Relaxed structures: amorphous Fe74B13Sc13

A learned potential made each cell by melting and quenching, and DFT then relaxed it at 0 K.

A cell of the glass, with its volume free (13 B, 74 Fe and 13 Sc atoms), relaxed in r2SCAN:
100
Lattice="10.7401 0 0 0 10.7401 0 0 0 10.7401" pbc="T T T"
Fe 9.941 9.889 0.095
Fe 3.654 4.371 0.174
Fe 1.147 3.95 0.284
Fe 5.856 7.795 0.272
Fe 5.162 1.492 0.584
Fe 7.373 2.745 0.589
B 2.241 5.863 0.597
Fe 9.335 4.628 0.81
B 4.028 8.935 0.83
Fe 8.01 8.775 1.405
Sc 1.063 0.802 1.487
Fe 4.333 6.333 1.479
Fe 9.741 7.132 1.62
Sc 1.649 8.245 1.573
Fe 9.056 0.794 1.663
B 6.986 1.016 1.782
Fe 3.19 2.416 1.778
Fe 5.89 9.914 1.786
Fe 5.363 3.916 1.912
Fe 0.697 5.649 1.995
Fe 3.632 10.712 1.963
Sc 7.298 6.063 2.191
Fe 10.734 3.228 2.374
Fe 2.775 4.706 2.453
Fe 10.171 9.477 2.603
Fe 4.273 8.317 2.789
Fe 5.488 1.607 3.015
Sc 8.123 2.835 3.304
B 8.809 7.898 3.318
Fe 9.594 5.3 3.561
Fe 10.306 0.926 3.747
Fe 1.693 2.222 3.766
Fe 0.17 7.35 3.814
Fe 6.49 7.947 3.801
Sc 7.813 10.339 3.751
Fe 3.95 3.26 3.927
Fe 4.898 5.749 3.918
Fe 2.628 6.759 3.85
B 5.908 3.638 4.011
Fe 4.962 10.214 4.144
Fe 1.206 4.826 4.255
Sc 2.135 9.788 4.261
Fe 7.175 5.081 4.693
Fe 10.372 3.192 4.95
B 3.19 4.93 4.863
Fe 3.513 1.308 5.014
Fe 4.312 8.068 5.198
Fe 8.569 7.004 5.294
Sc 10.123 9.381 5.444
B 9.079 4.779 5.492
Sc 6.233 1.364 5.646
Fe 9.054 1.249 5.834
Fe 1.513 7.661 5.799
Fe 0.802 1.204 5.853
Fe 5.005 4.075 5.949
Fe 6.414 9.213 5.947
Fe 2.383 3.308 6.049
Fe 6.079 6.664 5.982
Fe 7.716 3.469 6.41
B 3.064 8.6 6.6
Fe 4.125 10.406 6.649
Sc 0.522 5.47 6.703
Fe 3.605 6.02 6.705
B 4.171 2.136 6.843
Fe 1.567 9.823 7.083
Fe 8.367 10.005 7.122
Fe 9.852 3.104 7.385
Fe 8.595 5.494 7.412
Fe 7.611 7.678 7.53
Fe 2.43 1.278 7.581
Fe 5.993 2.68 7.768
Fe 10.504 0.445 7.925
Fe 6.208 5.223 7.916
Fe 8.136 1.547 8.134
Fe 3.677 3.765 8.127
Sc 4.936 8.272 8.15
Fe 2.148 7.568 8.19
Fe 6.476 10.572 8.238
Sc 10.216 8.21 8.334
Fe 1.181 3.037 8.484
Fe 4.489 1.165 8.764
Fe 2.086 5.315 9.149
B 8.868 10.491 9.11
Fe 7.942 3.814 9.184
Fe 10.271 4.757 9.204
Fe 4.51 5.973 9.34
B 6.554 6.838 9.292
B 6.477 1.663 9.521
Fe 7.656 8.772 9.668
Sc 2.261 10.12 9.657
Fe 5.405 3.405 9.851
Fe 8.454 6.32 9.904
Fe 2.786 2.243 10.121
Sc 9.919 2.084 10.18
Fe 5.072 10.069 10.213
Fe 0.442 6.65 10.427
Fe 3.189 7.483 10.367
Fe 7.493 0.275 10.62
B 9.364 7.96 10.591
Fe 6.396 5.249 10.736

A cell of the glass, with its volume free (13 B, 74 Fe and 13 Sc atoms), relaxed in r2SCAN:
100
Lattice="10.7587 0 0 0 10.7587 0 0 0 10.7587" pbc="T T T"
Fe 1.564 0.033 0.327
Fe 0.57 2.369 0.263
B 7.201 7.526 0.439
Fe 6.921 0.6 0.78
Fe 9.098 2.235 0.832
Fe 8.193 9.195 1.085
Fe 10.607 9.304 1.093
Fe 9.116 6.935 1.161
Fe 5.806 8.898 1.17
Sc 5.911 5.546 1.35
B 10.664 0.778 1.439
Fe 5.128 2.686 1.518
Sc 0.114 4.607 1.69
Fe 3.923 7.374 1.669
Sc 4.411 0.119 2.07
Fe 2.284 9.101 2.227
Fe 8.883 0.318 2.286
Sc 2.042 1.74 2.353
Sc 3.179 4.702 2.435
Sc 7.975 3.757 2.57
Fe 0.468 7.479 2.6
Fe 7.065 7.477 2.774
Fe 6.558 1.552 3.037
Fe 6.871 9.938 3.108
Fe 10.284 2.11 3.247
Fe 0.375 10.415 3.207
Fe 9.237 6.161 3.26
Fe 9.158 8.728 3.279
Fe 4.735 8.735 3.597
Fe 5.446 3.76 3.659
Fe 2.79 7.173 3.773
Fe 5.084 6.391 3.935
Fe 0.962 5.611 4.029
Fe 3.731 2.157 4.334
Fe 1.322 3.323 4.405
Fe 2.862 10.315 4.365
Fe 9.673 4.214 4.604
Fe 7.35 5.717 4.644
B 5.854 2.011 4.844
Fe 1.194 8.57 4.834
Sc 8.333 0.891 4.939
Fe 5.384 10.702 5.001
Fe 1.116 1.069 5.229
B 5.56 4.878 5.242
Fe 6.71 8.523 5.21
Fe 3.415 5.069 5.273
Fe 10.028 9.765 5.334
Fe 7.241 3.488 5.521
Sc 9.999 6.973 5.527
B 1.858 6.601 5.642
Fe 4.842 3.216 6.218
Sc 3.827 8.241 6.197
Fe 10.24 2.653 6.315
Fe 0.699 4.894 6.39
Fe 3.453 0.863 6.452
Fe 2.432 3.213 6.517
Fe 7.801 6.953 6.719
Fe 6.429 1.474 6.759
Fe 1.536 9.89 6.846
Fe 8.62 4.714 6.95
Fe 5.731 5.749 7.003
B 2.524 5.749 7.061
Fe 10.2 0.34 7.218
Fe 7.795 9.856 7.237
B 8.363 1.056 7.471
Fe 1.283 7.383 7.493
Fe 9.983 8.736 7.575
Fe 5.349 10.303 7.554
B 10.433 4.098 7.947
Fe 6.043 7.996 7.883
Fe 6.424 3.587 8.097
Fe 3.875 4.504 8.195
Fe 9.976 6.277 8.286
B 8.199 8.046 8.315
Fe 4.421 1.972 8.446
Sc 1.259 1.922 8.52
Fe 8.856 2.734 8.481
Fe 3.59 6.845 8.508
B 2.515 8.599 8.505
Fe 3.068 10.572 8.621
Fe 1.457 4.998 8.744
B 4.293 8.841 8.715
Fe 6.876 1.045 9.011
Fe 0.791 9.549 9.231
Sc 7.454 5.796 9.399
Fe 7.1 9.221 9.671
Sc 9.359 0.269 9.906
Fe 9.446 8.11 9.921
Fe 10.06 4.125 9.952
Fe 5.056 10.476 10.039
Fe 5.24 7.509 10.141
Fe 4.91 3.803 10.208
B 9.841 6.081 10.286
B 5.471 1.758 10.428
Fe 7.229 3.019 10.418
Fe 2.418 3.711 10.523
Fe 3.395 1.53 10.607
Fe 3.609 5.752 10.567
Sc 1.307 7.152 10.575
Fe 3.242 8.984 10.595

A cell of the glass, with its volume free (13 B, 74 Fe and 13 Sc atoms), relaxed in r2SCAN:
100
Lattice="10.7379 0 0 0 10.7379 0 0 0 10.7379" pbc="T T T"
Fe 6.023 1.869 0.056
Fe 9.196 1.9 0.06
Fe 7.539 3.694 0.17
Fe 2 6.881 0.158
Fe 3.514 4.965 0.608
Fe 6.138 5.611 0.587
B 5.304 3.777 0.902
Sc 5.119 10.379 0.901
B 7.569 9.511 1.161
Sc 4.586 7.507 1.316
Fe 0.472 2.24 1.384
Fe 1.025 4.683 1.361
Sc 3.393 2.286 1.552
Sc 9.925 10.41 1.595
Fe 7.709 7.622 1.687
Fe 7.489 0.948 1.946
Sc 2.053 9.202 1.935
Sc 10.413 7.186 2.043
Fe 8.342 5.242 2.144
Fe 9.099 2.873 2.385
Fe 6.615 3.232 2.372
Fe 2.501 6.411 2.525
Fe 4.605 4.645 2.804
B 2.549 4.399 2.861
B 10.188 4.593 2.887
Fe 1.656 0.876 3.148
Fe 6.293 6.301 3.086
Fe 5.279 1.281 3.222
Fe 4.01 9.922 3.318
Sc 6.43 9.294 3.48
Fe 1.033 3.203 3.552
Fe 10.174 1.243 3.932
Fe 4.324 7.235 3.992
Fe 8.185 7.247 4.019
Fe 0.795 5.596 4.054
B 9.448 5.708 4.126
Fe 8.903 9.637 4.09
Fe 0.485 9.707 4.11
Fe 3.401 2.997 4.303
B 5.627 3.208 4.288
Fe 7.454 4.444 4.318
B 3.401 0.852 4.357
Fe 2.041 7.813 4.433
Sc 7.717 1.727 4.687
B 2.39 10.162 4.731
Fe 9.724 3.768 4.846
Fe 2.898 5.364 4.856
Fe 5.248 5.158 5.134
Fe 10.354 7.689 5.154
Fe 1.582 1.477 5.52
Fe 4.946 1.635 5.511
Fe 4.11 9.07 5.519
Fe 6.172 7.394 5.571
B 10.287 5.572 5.762
Fe 1.275 3.902 6.061
Fe 8.177 5.711 6.158
Fe 8.304 8.371 6.268
Fe 1.725 8.985 6.444
Sc 6.313 10.303 6.446
Sc 10.001 10.546 6.43
Fe 6.337 3.48 6.537
B 8.391 3.589 6.509
Fe 10.18 2.347 6.575
Fe 3.803 3.724 6.62
Fe 1.203 6.479 6.639
Fe 3.281 0.326 6.677
Fe 3.719 6.89 6.7
B 9.87 6.682 7.087
Fe 5.881 5.726 7.408
Fe 10.083 4.531 7.669
Fe 5.037 1.72 7.83
Fe 2.359 2.249 7.93
Fe 6.019 8.055 7.96
Fe 10.403 8.512 7.997
Fe 3.852 9.173 7.979
Sc 7.89 1.858 8.353
Fe 8.217 7.025 8.352
Fe 8.047 9.553 8.374
Fe 1.538 10.414 8.388
Fe 7.815 4.592 8.521
Fe 1.997 7.708 8.556
Sc 2.092 5.005 8.671
Fe 0.116 2.244 8.926
Fe 5.776 10.48 9.046
Sc 4.987 3.886 9.235
B 6.488 6.205 9.355
Fe 10.548 6.518 9.366
Fe 4.337 6.732 9.42
Fe 9.989 10.687 9.366
Fe 3.582 0.891 9.532
B 4.906 8.711 9.736
Fe 3.023 9.173 10.215
Fe 1.918 3.039 10.299
Fe 10.072 4.172 10.281
Fe 6.743 8.182 10.274
Fe 7.72 0.032 10.418
Fe 9.071 8.501 10.41
Fe 0.651 8.873 10.358
Fe 1.405 0.587 10.644
Fe 8.4 6.068 10.581

A cell of the glass, with its volume free (13 B, 74 Fe and 13 Sc atoms), relaxed in r2SCAN:
100
Lattice="10.7663 0 0 0 10.7663 0 0 0 10.7663" pbc="T T T"
B 6.418 8.058 0.086
Fe 7.7 9.676 0.376
Fe 6.711 5.771 0.573
Fe 0.577 7.587 0.749
Fe 1.1 0.703 0.766
Sc 2.574 3.208 0.798
Fe 3.558 0.208 1.017
Sc 8.287 3.355 1.206
Fe 9.457 0.849 1.252
Sc 6.353 0.92 1.27
Fe 5.405 3.534 1.285
Fe 8.9 7.704 1.294
Fe 4.451 5.608 1.581
Fe 5.207 9.053 1.59
Sc 0.463 5.374 1.948
Fe 1.607 9.597 2.03
Fe 6.716 7.357 2.272
Fe 9.955 9.628 2.257
Sc 2.945 7.488 2.538
B 2.337 0.803 2.602
Sc 0.269 2.573 2.774
Fe 8.754 5.808 2.805
Fe 7.656 9.679 2.814
Fe 4.107 1.911 2.855
Fe 6.617 4.889 2.889
Fe 2.705 4.78 3.103
Fe 0.189 7.842 3.275
Fe 3.774 9.962 3.28
Fe 8.522 1.105 3.41
Fe 6.489 2.613 3.376
Fe 0.689 0.241 3.699
Fe 5.866 0.364 3.94
Fe 4.999 6.28 3.946
Fe 8.636 3.624 4.05
Fe 5.74 8.538 4.029
Fe 4.565 3.907 4.055
B 7.057 6.442 4.186
Fe 8.533 7.841 4.225
B 10.156 6.256 4.265
Fe 1.524 6.259 4.662
Fe 2.945 0.695 4.792
Fe 1.576 8.998 4.912
Fe 9.882 9.84 5.019
Fe 10.11 1.891 5.241
Fe 10.631 4.456 5.209
Sc 2.147 3.1 5.3
Fe 7.448 9.839 5.257
Fe 7.53 1.848 5.417
Fe 3.753 7.914 5.415
Fe 4.996 1.983 5.534
Fe 6.521 4.31 5.528
Fe 8.561 5.776 5.605
Fe 3.526 5.516 5.66
Fe 4.723 10.017 5.767
Fe 10.535 7.233 6.032
Fe 0.94 0.425 6.188
B 6.324 0.537 6.315
B 8.878 8.564 6.28
Sc 6.321 7.27 6.444
Fe 8.88 3.389 6.614
Fe 2.111 7.497 7.027
B 6.361 9.705 7.011
Fe 2.648 9.915 7.014
Fe 4.346 3.818 7.078
Fe 1.628 5.139 7.109
Fe 3.225 1.522 7.267
Fe 0.086 9.16 7.314
Sc 8.565 0.241 7.449
Fe 6.582 2.706 7.585
Fe 10.096 5.249 7.685
Fe 7.731 5.144 7.778
Fe 5.136 0.205 8.035
B 5.745 4.93 8.035
Sc 0.461 2.176 8.124
Fe 3.962 6.144 8.081
Fe 8.849 7.584 8.094
Fe 4.43 8.604 8.058
B 1.81 8.946 8.639
Fe 2.646 3.68 8.81
Fe 0.678 7.097 8.938
Fe 6.892 9.082 8.875
Fe 8.925 3.222 9.046
Fe 6.387 6.628 9.117
B 2.78 7.528 9.1
Fe 2.633 0.122 9.269
B 6.793 0.351 9.61
B 7.17 2.058 9.625
Sc 4.68 2.06 9.712
Fe 6.728 4.039 9.719
Fe 0.679 4.625 9.66
Fe 8.755 0.956 9.961
Fe 4.507 4.802 9.99
Sc 10.353 9.505 10.039
B 7.97 7.81 10.107
Sc 9.199 5.767 10.199
Fe 5.079 9.969 10.201
Fe 4.485 7.394 10.449
Fe 2.436 6.022 10.6
Fe 2.529 8.872 10.646
Fe 10.631 2.669 10.763
